Relaxed point defects in NaSbGe3Te5 (Cm)

Each is one defect in a periodic cell, named by the atoms that it adds and removes. Nearby atoms may have rearranged, and its site needn't be the most stable one. Unless it was free, the lattice is the bulk crystal's, which may come from another functional.

One Ge vacancy (Ge14Na5Sb5Te25, charge -2), loosely relaxed in r2SCAN+rVV10:
49
Lattice="-5.5968 0 9.2745 -7.2642 10.6 -0.0338 -7.2642 -10.6 -0.0338" pbc="T T T"
Te -9.261 -4.24 0.713
Te -2.009 -2.123 0.74
Te -2.012 2.129 0.739
Te -9.261 4.244 0.71
Te -9.268 0.002 0.763
Sb -4.003 0.001 1.726
Sb -11.273 -6.321 1.755
Sb -4.015 -4.279 1.782
Sb -11.308 -2.048 1.831
Sb -11.32 2.048 1.829
Te -13.271 -4.204 2.693
Te -6.019 -2.114 2.697
Te -13.239 0.007 2.737
Te -6.018 2.126 2.698
Te -13.272 4.219 2.687
Ge -8.111 -4.188 3.762
Ge -15.315 -2.108 3.848
Ge -8.063 -0.002 3.757
Ge -15.312 2.097 3.842
Ge -8.123 4.183 3.768
Te -9.92 -6.348 4.445
Te -9.901 -2.098 4.455
Te -17.145 0.008 4.468
Te -9.918 2.109 4.46
Te -9.923 6.362 4.452
Ge -12.282 -4.211 5.439
Ge -4.923 -2.108 5.398
Ge -4.922 2.094 5.396
Ge -12.266 4.202 5.446
Te -6.672 -4.206 6.245
Te -6.68 4.215 6.246
Te -14.023 -2.164 6.282
Te -6.671 0.003 6.263
Te -14.017 2.17 6.279
Ge -15.97 -4.134 7.404
Ge -15.968 4.125 7.409
Ge -8.83 -2.152 7.538
Ge -16.101 -0.006 7.482
Ge -8.837 2.145 7.534
Te -10.65 -4.211 8.116
Te -17.881 -2.126 8.057
Te -10.621 -0.001 8.117
Te -17.882 2.127 8.056
Te -10.657 4.212 8.102
Na -12.745 -6.35 9.102
Na -12.764 -2.105 9.087
Na -19.975 0 9.134
Na -12.762 2.105 9.087
Na -12.742 6.35 9.104

One Sb vacancy (Ge15Na5Sb4Te25, charge -3), loosely relaxed in r2SCAN+rVV10:
49
Lattice="-5.5968 0 9.2745 -7.2642 10.6 -0.0338 -7.2642 -10.6 -0.0338" pbc="T T T"
Te -9.292 -4.227 0.729
Te -9.291 4.233 0.734
Te -2.078 -2.108 0.798
Te -2.081 2.11 0.804
Te -9.252 0.001 0.867
Sb -3.99 -4.137 1.832
Sb -11.26 -2.063 1.779
Sb -11.261 2.065 1.782
Sb -3.988 4.141 1.833
Te -13.32 0.004 2.633
Te -6.059 -6.353 2.719
Te -6.064 -2.086 2.741
Te -6.061 2.093 2.744
Te -6.059 6.365 2.722
Ge -7.893 -4.105 3.693
Ge -8.143 0.002 3.695
Ge -7.898 4.113 3.704
Ge -15.336 -2.084 3.802
Ge -15.346 2.082 3.798
Te -9.938 -6.403 4.453
Te -9.943 -2.099 4.451
Te -17.2 0.006 4.521
Te -9.949 2.118 4.457
Te -9.936 6.415 4.455
Ge -12.219 -4.284 5.34
Ge -4.917 -2.099 5.347
Ge -4.911 2.095 5.347
Ge -12.218 4.279 5.336
Ge -12.015 0.002 5.525
Te -13.932 -6.375 6.218
Te -6.671 -4.209 6.246
Te -13.898 -2.113 6.259
Te -6.694 0.004 6.292
Te -13.897 2.129 6.258
Ge -16.172 -0.001 7.177
Ge -16.091 -4.223 7.476
Ge -16.09 4.217 7.482
Ge -8.802 -2.087 7.578
Ge -8.807 2.076 7.582
Te -10.637 -4.257 8.11
Te -17.885 -2.098 8.054
Te -10.67 0 8.051
Te -17.887 2.103 8.059
Te -10.637 4.259 8.108
Na -12.821 -6.423 9.121
Na -12.725 -2.102 9.14
Na -5.554 0 9.136
Na -12.723 2.102 9.142
Na -12.817 6.424 9.119

One Te vacancy (Ge15Na5Sb5Te24, charge +2), relaxed in r2SCAN+rVV10:
49
Lattice="-5.5968 0 9.2745 -7.2642 10.6 -0.0338 -7.2642 -10.6 -0.0338" pbc="T T T"
Na -14.367 -0.002 -0.036
Te -2.042 -2.101 0.692
Te -9.231 0 0.711
Te -2.044 2.102 0.691
Te -9.411 -4.111 0.812
Te -9.413 4.109 0.814
Sb -4.074 -4.191 1.82
Sb -11.149 -2.104 1.826
Sb -11.158 2.095 1.83
Sb -4.083 4.192 1.817
Sb -3.991 -0.001 1.918
Te -6.01 -6.338 2.709
Te -6.033 -2.099 2.713
Te -6.035 2.111 2.713
Te -6.017 6.347 2.709
Ge -8.089 -8.431 3.785
Ge -8.007 -4.27 3.819
Ge -8.025 -0.006 3.832
Ge -8.007 4.266 3.813
Ge -8.08 8.432 3.779
Te -9.86 -2.141 4.433
Te -17.203 0.009 4.393
Te -9.866 2.149 4.434
Te -9.842 -6.407 4.465
Te -9.839 6.422 4.46
Ge -12.25 -4.222 5.383
Ge -12.096 -0.013 5.416
Ge -12.251 4.207 5.377
Ge -4.921 -2.12 5.454
Ge -4.922 2.105 5.454
Te -13.929 -6.345 6.239
Te -13.945 -2.099 6.198
Te -13.942 2.101 6.191
Te -13.929 6.349 6.241
Te -6.655 0.001 6.298
Ge -16.152 -4.205 7.439
Ge -16.16 4.19 7.428
Ge -8.825 -2.157 7.475
Ge -16.08 -0.007 7.498
Ge -8.824 2.141 7.476
Te -10.745 -0.003 7.836
Te -17.903 -2.095 7.998
Te -17.908 2.089 7.991
Te -10.615 -4.264 8.116
Te -10.614 4.259 8.12
Na -12.742 -6.393 9.119
Na -12.733 -2.145 9.088
Na -12.731 2.14 9.083
Na -12.743 6.385 9.12

One Te vacancy (Ge15Na5Sb5Te24, charge -2), loosely relaxed in r2SCAN+rVV10:
49
Lattice="-5.5968 0 9.2745 -7.2642 10.6 -0.0338 -7.2642 -10.6 -0.0338" pbc="T T T"
Na -14.244 -0.006 0.14
Te -9.439 0.011 0.598
Te -9.309 -4.225 0.765
Te -9.32 4.219 0.766
Te -2 -2.073 0.877
Te -2.007 2.074 0.873
Sb -3.984 4.266 1.743
Sb -11.247 6.327 1.708
Sb -11.523 -1.439 1.907
Sb -3.997 0 1.89
Sb -11.546 1.401 1.92
Te -6.059 -6.392 2.742
Te -6.07 -2.1 2.681
Te -6.07 2.112 2.676
Te -6.067 6.399 2.743
Ge -8.209 -8.379 3.633
Ge -8.2 8.375 3.615
Ge -7.913 -4.261 3.739
Ge -7.922 4.253 3.738
Ge -7.957 -0.002 3.984
Te -9.869 -6.378 4.436
Te -9.871 6.391 4.434
Te -2.738 0.01 4.506
Te -9.824 -2.12 4.62
Te -9.832 2.133 4.62
Ge -12.262 -4.135 5.324
Ge -12.25 4.121 5.315
Ge -4.819 -2.143 5.484
Ge -11.993 -0.014 5.473
Ge -4.816 2.129 5.485
Te -13.889 -6.336 6.207
Te -13.933 -2.077 6.235
Te -13.931 2.086 6.226
Te -13.886 6.347 6.209
Te -6.56 0.004 6.41
Ge -8.859 -2.189 7.272
Ge -16.193 -0.008 7.272
Ge -8.861 2.173 7.275
Ge -15.996 -4.18 7.525
Ge -16.009 4.165 7.521
Te -10.674 0.001 7.902
Te -10.679 -8.482 7.987
Te -10.672 8.476 7.987
Te -10.56 -4.277 8.096
Te -10.558 4.28 8.104
Na -12.814 -6.337 9.126
Na -12.725 -2.186 9.089
Na -12.726 2.19 9.086
Na -12.818 6.329 9.127

One Te vacancy (Ge15Na5Sb5Te24, charge -4), loosely relaxed in r2SCAN+rVV10:
49
Lattice="-5.5968 0 9.2745 -7.2642 10.6 -0.0338 -7.2642 -10.6 -0.0338" pbc="T T T"
Te -9.266 -4.222 0.689
Te -1.95 -2.111 0.739
Te -9.291 -0.001 0.742
Te -1.949 2.106 0.741
Te -9.26 4.217 0.687
Sb -4.096 -4.134 1.692
Sb -11.249 -2.154 1.738
Sb -4.03 -0.007 1.702
Sb -11.251 2.148 1.737
Sb -4.097 4.133 1.7
Te -13.325 0.004 2.599
Te -6.05 -6.343 2.687
Te -6.039 -2.057 2.655
Te -6.043 2.058 2.658
Te -6.052 6.347 2.682
Ge -8.166 -8.502 3.717
Ge -8.17 8.493 3.71
Ge -8.229 -4.262 3.806
Ge -8.225 4.254 3.805
Te -17.228 0 4.438
Te -9.955 -6.386 4.484
Te -10.075 -2.181 4.457
Te -10.069 2.183 4.464
Te -9.952 6.395 4.479
Ge -12.117 -4.157 5.244
Ge -12.123 4.149 5.246
Ge -12.281 -0.007 5.266
Ge -5.262 -1.818 5.512
Ge -5.265 1.815 5.51
Ge -6.925 0.002 6.115
Te -6.75 -4.16 6.237
Te -13.957 -2.125 6.175
Te -13.959 2.13 6.174
Te -6.75 4.164 6.237
Ge -8.453 -1.784 7.248
Ge -8.472 1.79 7.261
Ge -8.829 -6.271 7.445
Ge -8.829 6.264 7.444
Ge -16.072 -0.009 7.454
Te -10.624 -4.24 8.124
Te -17.868 -2.123 8.053
Te -10.592 -0.003 8.073
Te -17.863 2.118 8.059
Te -10.618 4.232 8.121
Na -5.539 -0.002 8.867
Na -12.738 -6.332 9.022
Na -12.766 -2.098 9.042
Na -12.759 2.09 9.04
Na -12.735 6.318 9.017

One Te vacancy (Ge15Na5Sb5Te24, charge -1, atomic moments summing to 0.5 μB), relaxed in r2SCAN+rVV10:
49
Lattice="-5.5968 0 9.2745 -7.2642 10.6 -0.0338 -7.2642 -10.6 -0.0338" pbc="T T T"
Na -14.282 -0.001 0.191
Te -9.253 0.004 0.676
Te -2.072 2.077 0.747
Te -9.299 4.22 0.749
Te -9.301 -4.22 0.753
Te -2.062 -2.075 0.762
Sb -11.261 -6.293 1.738
Sb -11.256 6.285 1.738
Sb -11.35 -1.582 1.835
Sb -11.359 1.58 1.838
Sb -3.976 -0.003 1.877
Te -13.313 -4.131 2.672
Te -6.021 -2.116 2.731
Te -6.024 2.122 2.729
Te -13.304 4.139 2.667
Ge -8.171 -8.439 3.747
Ge -7.98 4.246 3.747
Ge -8.163 8.43 3.73
Ge -7.976 -4.256 3.751
Ge -7.982 -0.008 3.898
Te -9.863 -6.389 4.445
Te -9.863 6.399 4.441
Te -9.861 -2.114 4.509
Te -17.256 0.007 4.515
Te -9.869 2.12 4.499
Ge -12.275 -4.153 5.296
Ge -12.259 4.136 5.287
Ge -4.896 2.109 5.449
Ge -4.897 -2.125 5.453
Ge -12.005 -0.015 5.454
Te -13.922 -6.332 6.202
Te -13.95 -2.087 6.218
Te -13.944 2.09 6.206
Te -13.917 6.34 6.205
Te -6.623 0.003 6.363
Ge -16.18 -0.007 7.288
Ge -8.847 -2.189 7.35
Ge -8.851 2.173 7.355
Ge -16.05 -4.168 7.54
Ge -16.055 4.156 7.537
Te -10.714 -0.002 7.895
Te -10.582 -4.277 8.104
Te -17.914 -2.079 8.065
Te -17.916 2.079 8.066
Te -10.583 4.277 8.108
Na -12.822 -6.34 9.114
Na -12.707 -2.191 9.101
Na -12.705 2.191 9.095
Na -12.818 6.337 9.117

One Te vacancy (Ge15Na5Sb5Te24, charge -3, atomic moments summing to 0.5 μB), loosely relaxed in r2SCAN+rVV10:
49
Lattice="-5.5968 0 9.2745 -7.2642 10.6 -0.0338 -7.2642 -10.6 -0.0338" pbc="T T T"
Te -9.279 -4.232 0.677
Te -1.965 -2.112 0.692
Te -9.299 0.001 0.704
Te -1.963 2.11 0.688
Te -9.28 4.229 0.676
Sb -4.086 -4.152 1.732
Sb -11.252 -2.152 1.737
Sb -4.001 -0.002 1.695
Sb -11.258 2.148 1.73
Sb -4.086 4.149 1.73
Te -13.309 0.004 2.616
Te -6.045 -6.34 2.67
Te -6.058 -2.047 2.671
Te -6.07 2.054 2.67
Te -6.041 6.347 2.668
Ge -8.138 -8.496 3.739
Ge -8.139 8.485 3.74
Ge -8.228 -4.265 3.801
Ge -8.224 4.256 3.801
Te -17.2 0.002 4.398
Te -9.966 -6.388 4.47
Te -10.032 -2.158 4.456
Te -10.029 2.162 4.456
Te -9.96 6.396 4.468
Ge -12.093 -4.136 5.254
Ge -12.267 -0.007 5.274
Ge -12.103 4.126 5.253
Ge -5.24 -1.915 5.427
Ge -5.25 1.901 5.418
Te -6.756 -4.195 6.224
Te -13.965 -2.12 6.169
Ge -6.834 -0.006 6.185
Te -13.968 2.125 6.166
Te -6.754 4.193 6.221
Ge -8.537 -1.878 7.299
Ge -8.542 1.872 7.296
Ge -8.854 -6.285 7.462
Ge -16.083 -0.006 7.465
Ge -8.853 6.276 7.463
Te -10.615 -4.215 8.102
Te -17.891 -2.116 8.074
Te -10.603 -0.001 8.072
Te -17.892 2.111 8.074
Te -10.613 4.211 8.101
Na -12.736 -6.31 9.009
Na -12.779 -2.106 9.047
Na -5.509 -0.004 9
Na -12.78 2.103 9.042
Na -12.737 6.306 9.012

One interstitial Na atom (Ge15Na6Sb5Te25, charge +1), loosely relaxed in r2SCAN+rVV10:
51
Lattice="-5.5968 0 9.2745 -7.2642 10.6 -0.0338 -7.2642 -10.6 -0.0338" pbc="T T T"
Te -9.21 -8.48 0.82
Te -9.29 -4.22 0.753
Te -2.025 -2.142 0.787
Te -9.248 -0.014 0.81
Te -9.244 4.248 0.813
Sb -11.237 -2.138 1.829
Sb -4 0 1.751
Sb -11.349 2.114 1.75
Sb -3.994 4.238 1.754
Sb -11.239 6.379 1.827
Te -6.073 -6.39 2.742
Te -5.997 -2.095 2.693
Te -13.338 0.032 2.706
Te -6.027 2.128 2.728
Te -5.995 6.35 2.693
Ge -8.029 -8.483 3.292
Ge -8.066 -4.174 3.79
Ge -8.096 -0.012 3.817
Ge -8.097 4.245 3.824
Ge -8.074 8.409 3.791
Te -9.963 -6.132 4.352
Te -9.964 10.389 4.355
Te -9.889 -2.092 4.476
Te -9.894 6.343 4.482
Te -9.864 2.126 4.609
Ge -12.183 -4.276 5.301
Ge -4.908 -2.09 5.337
Ge -5.093 2.115 5.347
Ge -12.24 0.003 5.378
Ge -12.235 4.218 5.381
Na -16.611 2.132 5.889
Te -13.925 -6.343 6.226
Te -13.989 -2.072 6.267
Te -6.661 -0.012 6.257
Te -13.72 2.118 6.329
Te -13.984 6.319 6.267
Ge -8.915 2.112 7.24
Ge -16.09 -4.26 7.485
Ge -8.823 -2.113 7.517
Ge -15.982 -0.207 7.626
Ge -15.967 4.447 7.627
Te -10.586 -4.198 8.147
Te -17.856 -2.167 8.11
Te -10.596 0.014 8.062
Te -10.596 4.219 8.071
Te -18.007 2.116 8.385
Na -12.769 -6.283 9.107
Na -12.743 -2.107 9.093
Na -12.729 2.109 9.142
Na -12.741 6.337 9.091
Na -12.769 10.516 9.104

One interstitial Ge atom (Ge16Na5Sb5Te25, charge +2), loosely relaxed in r2SCAN+rVV10:
51
Lattice="-5.5968 0 9.2745 -7.2642 10.6 -0.0338 -7.2642 -10.6 -0.0338" pbc="T T T"
Na -14.357 -0.012 -0.012
Te -9.31 -4.268 0.724
Te -9.311 4.26 0.734
Te -2.01 -2.138 0.787
Te -2.004 2.131 0.806
Te -9.24 -0.003 0.889
Sb -11.291 -2.137 1.682
Sb -11.283 2.119 1.715
Sb -11.233 -6.346 1.788
Sb -4.095 -0.007 1.751
Sb -11.241 6.328 1.789
Te -6.047 -6.35 2.689
Te -6.085 -2.07 2.748
Te -13.265 0.001 2.746
Te -6.051 6.345 2.691
Te -6.081 2.063 2.764
Ge -8.026 -0.004 3.296
Ge -8.063 -4.285 3.795
Ge -15.355 -2.154 3.778
Ge -15.358 2.124 3.787
Ge -8.061 4.266 3.802
Te -10.028 -2.274 4.348
Te -9.893 -6.36 4.448
Te -10.013 2.258 4.388
Te -9.888 6.359 4.445
Te -17.151 -0.001 4.574
Ge -12.202 -4.195 5.274
Ge -12.305 -0.021 5.344
Ge -12.195 4.141 5.275
Ge -4.902 -2.181 5.39
Ge -4.898 2.162 5.403
Ge -8.965 -0.075 6.019
Te -13.955 -2.141 6.214
Te -13.952 2.124 6.224
Te -6.73 -4.188 6.295
Te -6.73 4.191 6.291
Te -6.247 -0.008 6.491
Ge -16.202 -0.017 7.159
Ge -16.093 -4.228 7.45
Ge -16.092 4.193 7.463
Ge -8.668 -2.391 7.585
Ge -8.717 2.326 7.607
Te -17.88 -2.105 8.018
Te -17.873 2.086 8.036
Te -10.593 -4.267 8.096
Te -10.603 4.268 8.101
Te -10.725 0.019 8.368
Na -12.735 -6.393 9.077
Na -12.775 -2.183 9.085
Na -12.779 2.184 9.102
Na -12.742 6.376 9.09

One interstitial Ge atom (Ge16Na5Sb5Te25, charge +4), loosely relaxed in r2SCAN+rVV10:
51
Lattice="-5.5968 0 9.2745 -7.2642 10.6 -0.0338 -7.2642 -10.6 -0.0338" pbc="T T T"
Te -9.449 -4.187 0.732
Te -9.422 -0.008 0.723
Te -9.45 4.174 0.733
Te -2.086 -2.176 0.799
Te -2.085 2.168 0.801
Sb -11.35 -2.088 1.748
Sb -11.27 -6.311 1.816
Sb -11.351 2.081 1.75
Sb -11.271 6.305 1.813
Sb -3.925 -0.001 1.966
Te -13.528 0 2.614
Te -6.125 -6.383 2.709
Te -6.097 -2.115 2.703
Te -6.097 2.11 2.703
Te -6.129 6.381 2.711
Ge -8.234 -8.354 3.688
Ge -7.771 0 3.684
Ge -8.233 8.35 3.686
Ge -7.78 -4.349 3.788
Ge -7.781 4.351 3.786
Te -10.008 -6.291 4.423
Te -9.906 -2.217 4.396
Te -9.91 2.206 4.399
Te -10.003 6.291 4.419
Te -9.978 -10.596 4.461
Ge -13.236 0.002 5.208
Ge -12.132 -4.204 5.403
Ge -4.936 -2.138 5.425
Ge -4.934 2.128 5.423
Ge -12.135 4.193 5.401
Ge -10.849 -0.004 5.462
Te -14.195 -2.237 6.211
Te -6.678 -0.001 6.217
Te -14.2 2.247 6.213
Te -13.918 -6.342 6.253
Te -13.915 6.343 6.254
Ge -9.036 -6.385 7.544
Ge -8.717 -2.263 7.507
Ge -16.256 -0.012 7.515
Ge -8.714 2.25 7.507
Ge -9.029 6.366 7.538
Te -10.696 -4.196 8.019
Te -10.492 -0.004 8.029
Te -10.694 4.188 8.019
Te -10.782 -8.503 8.112
Te -10.78 8.49 8.111
Na -12.803 -6.255 9.137
Na -12.793 -2.067 9.067
Na -5.67 -0.012 9.066
Na -12.789 2.059 9.065
Na -12.806 6.236 9.14

One interstitial Ge atom (Ge16Na5Sb5Te25, charge -2), loosely relaxed in r2SCAN+rVV10:
51
Lattice="-5.5968 0 9.2745 -7.2642 10.6 -0.0338 -7.2642 -10.6 -0.0338" pbc="T T T"
Te -9.439 -4.242 0.493
Te -9.352 -0.067 0.804
Te -2.09 2.176 0.844
Te -9.26 4.195 0.945
Te -9.256 8.515 0.944
Sb -11.356 -2.227 1.594
Sb -4.095 4.342 1.636
Sb -11.258 2.115 1.734
Sb -4.035 -4.237 1.796
Sb -3.985 0.007 1.776
Te -6.493 6.353 2.427
Te -6.089 -6.366 2.632
Te -6.09 -2.122 2.636
Te -13.284 -0.084 2.788
Te -6.016 2.199 2.822
Ge -11.277 -4.237 3.524
Ge -8.149 4.234 3.624
Ge -8.141 8.48 3.629
Ge -7.926 -4.234 3.803
Ge -7.951 0.007 3.898
Ge -15.206 2.114 3.857
Te -17.233 0.029 4.489
Te -9.966 2.087 4.524
Te -9.981 6.361 4.507
Te -9.722 -6.487 4.817
Te -9.72 -1.992 4.815
Ge -4.742 -2.056 5.392
Ge -12.105 -0.057 5.384
Ge -4.842 2.174 5.418
Ge -12.014 4.176 5.363
Ge -12.175 -4.252 5.914
Te -13.866 6.359 6.154
Te -13.945 -6.339 6.28
Te -13.936 -2.145 6.281
Te -6.579 0.039 6.345
Te -13.84 2.082 6.31
Ge -8.842 6.357 7.174
Ge -15.985 4.14 7.34
Ge -8.72 -2.022 7.375
Ge -16.097 -0.065 7.379
Ge -8.842 2.172 7.403
Te -10.702 4.25 7.854
Te -10.701 8.468 7.852
Te -10.56 0.024 8.121
Te -17.822 2.092 8.088
Te -10.525 -4.243 8.194
Na -12.834 6.359 8.891
Na -12.753 -6.369 9.079
Na -12.753 -2.121 9.083
Na -19.978 0.02 9.164
Na -12.709 2.098 9.199

One interstitial Ge atom (Ge16Na5Sb5Te25, charge +3, atomic moments summing to 0.6 μB), loosely relaxed in r2SCAN+rVV10:
51
Lattice="-5.5968 0 9.2745 -7.2642 10.6 -0.0338 -7.2642 -10.6 -0.0338" pbc="T T T"
Te -9.435 -4.194 0.714
Te -9.41 -0.009 0.731
Te -9.432 4.183 0.712
Te -2.06 -2.17 0.837
Te -2.058 2.163 0.835
Sb -11.349 -2.084 1.686
Sb -11.346 2.079 1.685
Sb -11.297 -6.313 1.799
Sb -11.299 6.305 1.8
Sb -3.974 -0.002 1.934
Te -13.494 0.002 2.612
Te -6.116 -6.385 2.711
Te -6.081 -2.107 2.688
Te -6.082 2.103 2.689
Te -6.121 6.385 2.716
Ge -7.87 -0.002 3.614
Ge -8.256 -8.422 3.723
Ge -8.251 8.411 3.721
Ge -7.859 -4.361 3.792
Ge -7.858 4.36 3.791
Te -9.899 -2.203 4.348
Te -9.899 2.202 4.347
Te -9.994 -6.306 4.425
Te -9.991 6.307 4.424
Te -17.238 0.003 4.515
Ge -13.074 -0.003 5.204
Ge -12.167 -4.203 5.376
Ge -4.973 -2.109 5.399
Ge -4.972 2.095 5.398
Ge -12.17 4.187 5.371
Ge -10.683 0.001 5.616
Te -13.93 -6.341 6.243
Te -14.152 -2.198 6.217
Te -6.732 -0.001 6.185
Te -14.154 2.201 6.217
Te -13.929 6.34 6.244
Ge -16.26 -0.009 7.448
Ge -9.021 -6.369 7.516
Ge -9.016 6.351 7.513
Ge -8.736 -2.229 7.574
Ge -8.738 2.215 7.576
Te -10.689 -4.2 8.037
Te -10.69 4.192 8.036
Te -10.774 -8.5 8.072
Te -10.771 8.488 8.071
Te -10.5 -0.006 8.27
Na -5.665 -0.011 9.042
Na -12.805 -6.272 9.127
Na -12.806 -2.087 9.067
Na -12.807 2.076 9.068
Na -12.804 6.265 9.129

One interstitial Ge atom (Ge16Na5Sb5Te25, charge -1, atomic moments summing to 0.5 μB), relaxed in r2SCAN+rVV10:
51
Lattice="-5.5968 0 9.2745 -7.2642 10.6 -0.0338 -7.2642 -10.6 -0.0338" pbc="T T T"
Te -9.407 -4.245 0.494
Te -9.343 -0.05 0.822
Te -2.081 2.166 0.861
Te -9.267 4.206 0.94
Te -9.262 8.5 0.941
Sb -11.356 -2.172 1.594
Sb -4.102 4.285 1.632
Sb -11.241 2.121 1.741
Sb -4.071 -4.243 1.847
Sb -3.967 -0.001 1.783
Te -6.474 6.352 2.461
Te -6.086 -6.376 2.668
Te -6.089 -2.107 2.674
Te -13.275 -0.079 2.774
Te -6.009 2.194 2.809
Ge -11.217 -4.248 3.491
Ge -8.143 4.244 3.592
Ge -8.139 8.47 3.594
Ge -7.914 -4.241 3.822
Ge -7.963 0.049 3.903
Ge -15.222 2.073 3.862
Te -17.227 0.021 4.502
Te -9.963 2.1 4.534
Te -9.994 6.364 4.451
Te -9.713 -6.512 4.795
Te -9.713 -1.965 4.792
Ge -4.791 -2.042 5.408
Ge -12.089 -0.041 5.374
Ge -4.823 2.155 5.409
Ge -12.054 4.158 5.378
Ge -12.25 -4.242 5.858
Te -13.859 6.362 6.172
Te -13.917 -6.337 6.293
Te -13.917 -2.138 6.291
Te -6.583 0.058 6.347
Te -13.843 2.066 6.311
Ge -8.813 6.353 7.244
Ge -8.735 -2.012 7.344
Ge -16.002 4.127 7.312
Ge -16.111 -0.052 7.39
Ge -8.851 2.161 7.415
Te -10.693 4.244 7.871
Te -10.694 8.473 7.881
Te -10.569 -4.239 8.019
Te -10.553 0.035 8.13
Te -17.821 2.084 8.091
Na -12.829 6.349 8.92
Na -12.739 -6.368 9.105
Na -12.745 -2.115 9.107
Na -19.995 0.005 9.156
Na -12.723 2.112 9.189

One interstitial Sb atom (Ge15Na5Sb6Te25, charge +1), loosely relaxed in r2SCAN+rVV10:
51
Lattice="-5.5968 0 9.2745 -7.2642 10.6 -0.0338 -7.2642 -10.6 -0.0338" pbc="T T T"
Te -2.202 -2.131 0.509
Te -2.201 2.131 0.523
Te -9.265 -4.343 0.673
Te -9.257 4.354 0.676
Te -9.193 0 0.908
Sb -4.494 0 1.609
Sb -11.217 -2.097 1.673
Sb -11.213 2.101 1.679
Sb -11.22 -6.412 1.76
Sb -3.953 -4.184 1.782
Te -13.13 0.014 2.462
Te -6.077 -6.396 2.694
Sb -1.85 -0.009 2.697
Te -6.07 6.41 2.692
Te -6.092 -2.123 2.81
Te -6.087 2.138 2.816
Ge -8.118 -4.28 3.815
Ge -15.136 -2.404 3.808
Ge -8.209 0 3.763
Ge -15.12 2.397 3.805
Ge -8.127 4.267 3.828
Te -9.949 -6.406 4.44
Te -9.957 6.417 4.446
Te -9.966 -2.146 4.456
Te -9.966 2.166 4.468
Te -17.605 0.009 5.16
Ge -12.081 -0.014 5.279
Ge -12.22 -4.287 5.424
Ge -12.205 4.28 5.436
Ge -5.074 -2.067 5.467
Ge -5.084 2.06 5.48
Te -13.887 -2.108 6.203
Te -13.878 2.121 6.205
Te -6.814 -4.304 6.279
Te -6.817 4.32 6.29
Te -6.856 0.003 6.362
Ge -9.042 -2.128 7.209
Ge -9.043 2.101 7.216
Ge -16.084 -4.323 7.466
Ge -16.021 -0.001 7.495
Ge -16.063 4.31 7.467
Te -10.834 -0.005 7.775
Te -10.714 -4.271 8.055
Te -17.796 -2.102 8.127
Te -17.786 2.112 8.135
Te -10.727 4.263 8.055
Na -5.462 0.008 9.039
Na -12.758 -6.469 9.08
Na -12.756 6.468 9.076
Na -12.762 -2.15 9.152
Na -12.769 2.139 9.16

One interstitial Sb atom (Ge15Na5Sb6Te25, charge +3), loosely relaxed in r2SCAN+rVV10:
51
Lattice="-5.5968 0 9.2745 -7.2642 10.6 -0.0338 -7.2642 -10.6 -0.0338" pbc="T T T"
Na -7.116 2.117 0.046
Te -9.31 4.244 0.748
Te -9.343 -4.185 0.751
Te -2.071 -2.163 0.78
Te -9.299 0.001 0.752
Te -9.252 -8.474 0.877
Sb -4.029 0.009 1.679
Sb -11.378 2.127 1.735
Sb -4.021 4.243 1.712
Sb -11.275 -2.132 1.811
Sb -11.266 6.374 1.801
Te -6.056 -2.115 2.681
Te -13.36 0.057 2.748
Te -6.053 6.371 2.677
Te -6.095 -6.405 2.786
Te -6.009 2.127 2.771
Ge -8.09 -8.474 3.324
Ge -8.074 -4.188 3.777
Ge -8.076 -0.024 3.815
Ge -8.08 4.254 3.813
Ge -8.073 8.422 3.769
Te -10.022 -6.185 4.36
Te -9.899 -2.107 4.433
Te -2.763 -0.181 4.367
Te -9.905 6.356 4.432
Te -9.878 2.129 4.615
Ge -12.143 -4.375 5.235
Ge -4.883 -2.007 5.261
Ge -12.155 -0.071 5.329
Ge -12.155 4.318 5.34
Ge -5.057 2.115 5.362
Te -13.94 -6.347 6.203
Te -6.674 -0.01 6.23
Te -13.986 -2.075 6.271
Sb -16.305 2.039 6.349
Te -13.996 6.324 6.271
Te -13.428 2.12 6.473
Ge -8.898 2.119 7.196
Ge -16.097 -4.302 7.467
Ge -8.826 -2.082 7.492
Ge -15.861 4.643 7.547
Ge -15.827 -0.457 7.574
Te -17.861 -2.163 8.022
Te -10.599 -4.189 8.056
Te -10.596 0.032 8.069
Te -10.599 4.206 8.079
Te -10.989 -8.461 8.518
Na -12.822 -6.149 9.12
Na -12.735 -2.067 9.096
Na -12.749 6.297 9.092
Na -12.817 10.417 9.109

One interstitial Sb atom (Ge15Na5Sb6Te25, charge +5), relaxed in r2SCAN+rVV10:
51
Lattice="-5.5968 0 9.2745 -7.2642 10.6 -0.0338 -7.2642 -10.6 -0.0338" pbc="T T T"
Te -9.364 -4.196 0.741
Te -9.461 0.021 0.745
Te -2.195 -2.15 0.789
Te -2.102 2.074 0.778
Te -9.455 4.236 0.753
Sb -11.268 -2.091 1.838
Sb -11.347 2.142 1.811
Sb -11.123 -6.358 1.925
Sb -4.091 -4.261 1.858
Sb -4.009 -0.032 1.882
Te -6.209 -6.359 2.575
Te -13.41 -0.015 2.64
Te -6.144 -2.103 2.675
Te -6.125 2.156 2.683
Te -6.126 6.325 2.684
Ge -8.15 -3.988 3.726
Ge -14.984 -2.1 3.722
Ge -15.415 1.862 3.687
Ge -7.765 4.247 3.715
Ge -7.72 -0.007 3.758
Te -10.025 -2.073 4.414
Te -9.984 2.013 4.425
Te -9.989 6.458 4.435
Te -9.895 -6.353 4.474
Te -2.757 -0.05 4.456
Ge -12.108 -4.282 5.399
Ge -12.041 -0.071 5.442
Ge -4.843 2.166 5.434
Sb -13.595 4.246 5.369
Ge -4.792 -2.053 5.487
Ge -10.988 4.235 5.466
Te -13.918 -6.354 6.188
Te -13.898 -2.219 6.235
Te -7.001 -3.671 6.312
Te -6.631 0.116 6.27
Te -14.232 1.571 6.262
Ge -15.997 -4.15 7.444
Ge -8.731 2.028 7.482
Ge -9.015 -6.365 7.581
Ge -16.345 -0.001 7.588
Ge -9.096 -2.136 7.652
Te -10.738 0.085 7.974
Te -10.543 4.239 8
Te -10.741 8.392 7.976
Te -10.793 -8.45 8.07
Te -10.802 -4.278 8.077
Na -12.958 -6.373 9.039
Na -12.811 -2.004 9.125
Na -12.825 2.188 9.078
Na -12.825 6.291 9.072
Na -12.811 10.479 9.125
